Relaxed structures: Pa-3 SrN2O6(110) on R-3m SnSb2Te4(0001)

2 cells of SrN2O6(110) on 10 of SnSb2Te4(0001), with [001] along [10-10]; the film is strained by −0.3% and −2.3% in the plane and +1.8% along its normal. The learned potential PET-MAD placed the film on the substrate, for up to three pairs of terminations. DFT then relaxed up to 6 Å on each side of the interface, with the rest of the substrate held and the rest of the film rigid, and the same atoms of each slab alone.

The interface (N56O168Sb40Sn20Sr28Te80), relaxed in r2SCAN+rVV10:
392
Lattice="0 7.5049 0 -21.6647 0 0 0 0 60.48" pbc="T T F"
Te -19.497 1.255 6.51
Te -15.164 1.255 6.51
Te -10.831 1.255 6.51
Te -6.498 1.255 6.51
Te -2.165 1.255 6.51
Te -17.33 5.007 6.51
Te -12.997 5.007 6.51
Te -8.664 5.007 6.51
Te -4.331 5.007 6.51
Te 0.002 5.007 6.51
Sb -21.66 0.007 8.175
Sb -17.328 0.007 8.175
Sb -12.995 0.007 8.175
Sb -8.662 0.007 8.175
Sb -4.329 0.007 8.175
Sb -19.494 3.759 8.175
Sb -15.161 3.759 8.175
Sb -10.828 3.759 8.175
Sb -6.495 3.759 8.175
Sb -2.162 3.759 8.175
Te -17.333 2.504 10.159
Te -13.001 2.504 10.159
Te -8.668 2.504 10.159
Te -4.335 2.504 10.159
Te -0.002 2.504 10.159
Te -19.5 6.256 10.159
Te -15.167 6.256 10.159
Te -10.834 6.256 10.159
Te -6.501 6.256 10.159
Te -2.168 6.256 10.159
Sn -19.498 1.251 12.032
Sn -15.165 1.251 12.032
Sn -10.832 1.251 12.032
Sn -6.499 1.251 12.032
Sn -2.167 1.251 12.032
Sn -17.332 5.003 12.032
Sn -12.999 5.003 12.032
Sn -8.666 5.003 12.032
Sn -4.333 5.003 12.032
Sn 0 5.003 12.032
Te -17.332 0 13.913
Te -12.999 0 13.913
Te -8.666 0 13.913
Te -4.333 0 13.913
Te 0 0 13.913
Te -19.498 3.752 13.913
Te -15.165 3.752 13.913
Te -10.832 3.752 13.913
Te -6.499 3.752 13.913
Te -2.167 3.752 13.913
Sb -17.332 2.502 15.888
Sb -12.999 2.502 15.888
Sb -8.666 2.502 15.888
Sb -4.333 2.502 15.888
Sb 0 2.502 15.888
Sb -19.498 6.254 15.888
Sb -15.165 6.254 15.888
Sb -10.832 6.254 15.888
Sb -6.499 6.254 15.888
Sb -2.167 6.254 15.888
Te -19.498 1.251 17.545
Te -15.165 1.251 17.545
Te -10.832 1.251 17.545
Te -6.499 1.251 17.545
Te -2.167 1.251 17.545
Te -17.332 5.003 17.545
Te -12.999 5.003 17.545
Te -8.666 5.003 17.545
Te -4.333 5.003 17.545
Te 0 5.003 17.545
Te -17.332 0 20.622
Te -12.999 0 20.622
Te -8.666 0 20.622
Te -4.333 0 20.622
Te 0 0 20.622
Te -19.498 3.752 20.622
Te -15.165 3.752 20.622
Te -10.832 3.752 20.622
Te -6.499 3.752 20.622
Te -2.167 3.752 20.622
Sb -17.332 2.502 22.279
Sb -12.999 2.502 22.279
Sb -8.666 2.502 22.279
Sb -4.333 2.502 22.279
Sb 0 2.502 22.279
Sb -19.498 6.254 22.279
Sb -15.165 6.254 22.279
Sb -10.832 6.254 22.279
Sb -6.499 6.254 22.279
Sb -2.167 6.254 22.279
Te -19.498 1.251 24.254
Te -15.165 1.251 24.254
Te -10.832 1.251 24.254
Te -6.499 1.251 24.254
Te -2.167 1.251 24.254
Te -17.332 5.003 24.254
Te -12.999 5.003 24.254
Te -8.666 5.003 24.254
Te -4.333 5.003 24.254
Te 0 5.003 24.254
Sn -17.332 0 26.135
Sn -12.999 0 26.135
Sn -8.666 0 26.135
Sn -4.333 0 26.135
Sn 0 0 26.135
Sn -19.498 3.752 26.135
Sn -15.165 3.752 26.135
Sn -10.832 3.752 26.135
Sn -6.499 3.752 26.135
Sn -2.167 3.752 26.135
Te -17.335 2.515 27.995
Te -13.004 2.534 27.988
Te -8.653 2.524 28.011
Te -4.328 2.507 28
Te -0.011 2.486 28.014
Te -19.5 6.228 27.993
Te -2.178 6.248 28.036
Te -15.166 6.28 28.022
Te -10.832 6.246 28.072
Te -6.493 6.239 28.058
Sb -19.504 1.217 29.947
Sb -6.497 1.237 30.001
Sb -2.14 1.243 30.017
Sb -15.179 1.26 29.991
Sb -10.845 1.308 29.966
Sb -17.33 5 30
Sb -4.317 5.013 30.031
Sb -0.006 5.028 29.988
Sb -13.005 5.072 30.022
Sb -8.675 5.097 30.022
Te -19.488 3.682 31.549
Te -21.653 0.014 31.633
Te -17.308 0.038 31.638
Te -12.999 0.086 31.63
Te -8.693 0.108 31.636
Te -10.873 3.782 31.638
Te -6.466 3.715 31.684
Te -2.118 3.746 31.675
Te -15.219 3.779 31.702
Te -4.344 7.501 31.686
O -20.543 5.632 34.1
O -18.366 5.621 34.052
O -9.772 5.686 34.096
O -7.591 5.72 34.067
O -12.739 5.903 34.324
O -1.816 6.1 34.28
O -10.449 1.758 34.439
O -21.164 1.954 34.362
N -8.675 5.195 34.383
N -19.455 5.163 34.453
O -8.642 4.088 35.032
O -3.442 3.715 35.188
O -19.443 4.153 35.232
O -13.795 0.038 35.291
O -2.888 0.189 35.313
O -14.221 3.67 35.251
N -13.123 6.505 35.345
N -2.25 6.632 35.318
O -19.757 0.636 35.392
N -20.634 1.511 35.402
Sr -6.115 4.084 35.448
O -8.946 0.558 35.468
N -9.837 1.419 35.47
Sr -11.318 4.045 35.474
Sr -16.887 4.071 35.499
Sr -0.528 4.112 35.465
N -14.186 2.772 36.124
N -3.397 2.847 36.094
O -2.037 6.06 36.444
O -21.015 1.995 36.522
O -15.252 2.223 36.509
O -4.455 2.272 36.462
O -12.821 6.017 36.489
O -10.142 1.992 36.573
O -13.097 2.42 36.619
O -2.318 2.551 36.644
O -15.802 6.105 36.646
O -4.982 6.125 36.59
O -7.139 6.13 36.838
O -17.963 6.151 36.832
O -18.144 2.411 37.031
O -7.33 2.439 37.025
O -20.886 5.844 37.065
O -9.988 5.771 37.075
N -16.845 6.637 37.111
N -6.023 6.639 37.08
O -16.753 0.132 37.842
O -5.934 0.134 37.816
Sr -14.088 0.269 38.031
Sr -3.277 0.302 38.014
Sr -19.597 0.377 38.114
Sr -8.747 0.361 38.14
N -17.759 2.861 38.139
N -6.93 2.876 38.132
O -11.018 4.179 38.122
O -0.192 4.208 38.1
N -10.347 5.231 38.147
N -21.205 5.271 38.135
O -16.99 3.852 38.174
O -6.156 3.861 38.167
O -0.697 0.51 38.445
O -11.512 0.492 38.464
N -11.478 1.503 39.199
N -0.661 1.515 39.186
O -18.144 2.326 39.194
O -7.305 2.33 39.186
O -10.026 5.745 39.244
O -20.866 5.764 39.234
O -13.044 5.644 39.309
O -2.209 5.649 39.315
O -12.523 2.145 39.434
O -1.699 2.159 39.44
O -15.196 5.649 39.485
O -4.366 5.647 39.487
O -21.228 1.885 39.673
O -10.387 1.88 39.693
O -15.404 1.992 39.77
O -4.578 1.992 39.772
O -18.095 6.176 39.803
O -7.263 6.176 39.803
N -14.079 5.219 39.859
N -3.246 5.219 39.859
O -13.997 4.396 40.807
O -3.164 4.396 40.807
O -19.332 0.141 40.862
O -8.499 0.141 40.862
O -14.213 0.571 40.897
O -3.38 0.571 40.897
N -15.034 1.526 40.871
N -4.202 1.526 40.871
O -19.567 3.823 40.949
O -8.735 3.823 40.949
Sr -16.776 4.109 40.883
Sr -11.363 4.11 40.877
Sr -5.944 4.109 40.883
Sr -0.531 4.11 40.877
N -18.516 6.688 40.888
N -7.683 6.688 40.888
N -19.475 2.998 41.894
N -8.643 2.998 41.894
O -12.319 6.52 41.91
O -1.487 6.52 41.91
O -15.463 2.042 41.952
O -4.631 2.042 41.952
O -18.123 6.215 42.003
O -7.291 6.215 42.003
O -18.392 2.403 42.118
O -7.56 2.403 42.118
O -21.079 6.046 42.31
O -10.247 6.046 42.31
O -12.621 2.4 42.493
O -1.789 2.4 42.493
O -20.462 2.751 42.618
O -9.63 2.751 42.618
O -15.454 5.888 42.591
O -4.621 5.888 42.591
N -11.285 6.706 42.573
N -0.453 6.706 42.573
O -11.315 0.041 43.5
O -0.483 0.041 43.5
Sr -19.485 0.355 43.646
Sr -14.067 0.36 43.645
Sr -8.653 0.355 43.646
Sr -3.235 0.36 43.645
N -12.429 2.944 43.622
N -1.597 2.944 43.622
O -16.166 4.137 43.608
O -5.333 4.137 43.608
O -11.969 4.083 43.681
O -1.136 4.083 43.681
N -15.709 5.28 43.664
N -4.877 5.28 43.664
O -16.824 0.672 43.793
O -5.991 0.672 43.793
N -16.862 1.509 44.725
N -6.029 1.509 44.725
O -12.68 2.337 44.697
O -1.848 2.337 44.697
O -18.502 5.463 44.676
O -7.67 5.463 44.676
O -15.521 5.821 44.795
O -4.689 5.821 44.795
O -17.896 2.176 44.987
O -7.064 2.176 44.987
O -20.576 5.815 45.169
O -9.744 5.815 45.169
O -20.845 2.003 45.291
O -10.012 2.003 45.291
O -12.679 6.176 45.337
O -1.847 6.176 45.337
O -15.83 1.703 45.376
O -4.997 1.703 45.376
N -19.495 5.219 45.393
N -8.663 5.219 45.393
O -19.413 4.396 46.341
O -8.581 4.396 46.341
O -13.915 0.141 46.396
O -3.083 0.141 46.396
O -19.629 0.571 46.431
O -8.796 0.571 46.431
N -20.45 1.526 46.405
N -9.618 1.526 46.405
Sr -16.779 4.11 46.411
Sr -11.36 4.109 46.417
Sr -5.947 4.11 46.411
Sr -0.528 4.109 46.417
N -13.099 6.688 46.422
N -2.267 6.688 46.422
O -14.151 3.823 46.483
O -3.319 3.823 46.483
N -14.059 2.998 47.428
N -3.226 2.998 47.428
O -20.879 2.042 47.486
O -10.047 2.042 47.486
O -12.707 6.215 47.537
O -1.874 6.215 47.537
O -17.752 6.325 47.666
O -6.92 6.325 47.666
O -12.94 2.589 47.815
O -2.108 2.589 47.815
O -15.621 6.074 47.91
O -4.789 6.074 47.91
O -15.09 2.537 47.966
O -4.257 2.537 47.966
O -18.092 2.487 48.076
O -7.259 2.487 48.076
O -20.788 5.931 48.11
O -9.956 5.931 48.11
N -16.667 6.696 48.164
N -5.835 6.696 48.164
O -16.637 0.186 48.919
O -5.805 0.186 48.919
O -11.027 4.34 49.109
O -0.195 4.34 49.109
Sr -19.364 0.374 49.216
Sr -8.532 0.374 49.216
N -17.787 3.002 49.173
N -6.955 3.002 49.173
O -17.105 4.034 49.21
O -6.273 4.034 49.21
N -21.153 5.374 49.154
N -10.32 5.374 49.154
Sr -14.07 0.413 49.306
Sr -3.237 0.413 49.306
O -11.414 0.596 49.481
O -0.582 0.596 49.481
O -18.179 2.466 50.241
O -7.347 2.466 50.241
N -11.327 1.549 50.265
N -0.495 1.549 50.265
O -20.81 5.836 50.27
O -9.977 5.836 50.27
O -21.046 1.985 50.618
O -10.214 1.985 50.618
O -12.375 2.1 50.701
O -1.543 2.1 50.701
O -15.053 5.637 50.787
O -4.22 5.637 50.787
O -12.909 5.905 50.805
O -2.077 5.905 50.805
O -18.001 6.223 50.812
O -7.168 6.223 50.812
O -15.352 2.204 50.852
O -4.52 2.204 50.852
N -13.946 5.361 51.28
N -3.114 5.361 51.28
Sr -11.198 4.139 51.776
Sr -0.366 4.139 51.776
O -19.088 0.217 51.913
O -8.255 0.217 51.913
Sr -16.907 4.096 51.927
Sr -6.075 4.096 51.927
N -18.288 6.779 51.923
N -7.456 6.779 51.923
O -14.476 0.573 51.969
O -3.643 0.573 51.969
N -15.162 1.604 51.969
N -4.329 1.604 51.969
O -19.549 4.107 52.223
O -8.717 4.107 52.223
O -13.84 4.565 52.242
O -3.007 4.565 52.242
O -15.657 2.069 53.003
O -4.825 2.069 53.003
O -17.766 6.355 52.959
O -6.933 6.355 52.959
N -19.604 3.53 53.373
N -8.772 3.53 53.373
O -18.558 3.214 53.925
O -7.726 3.214 53.925
O -20.732 3.335 53.875
O -9.9 3.335 53.875
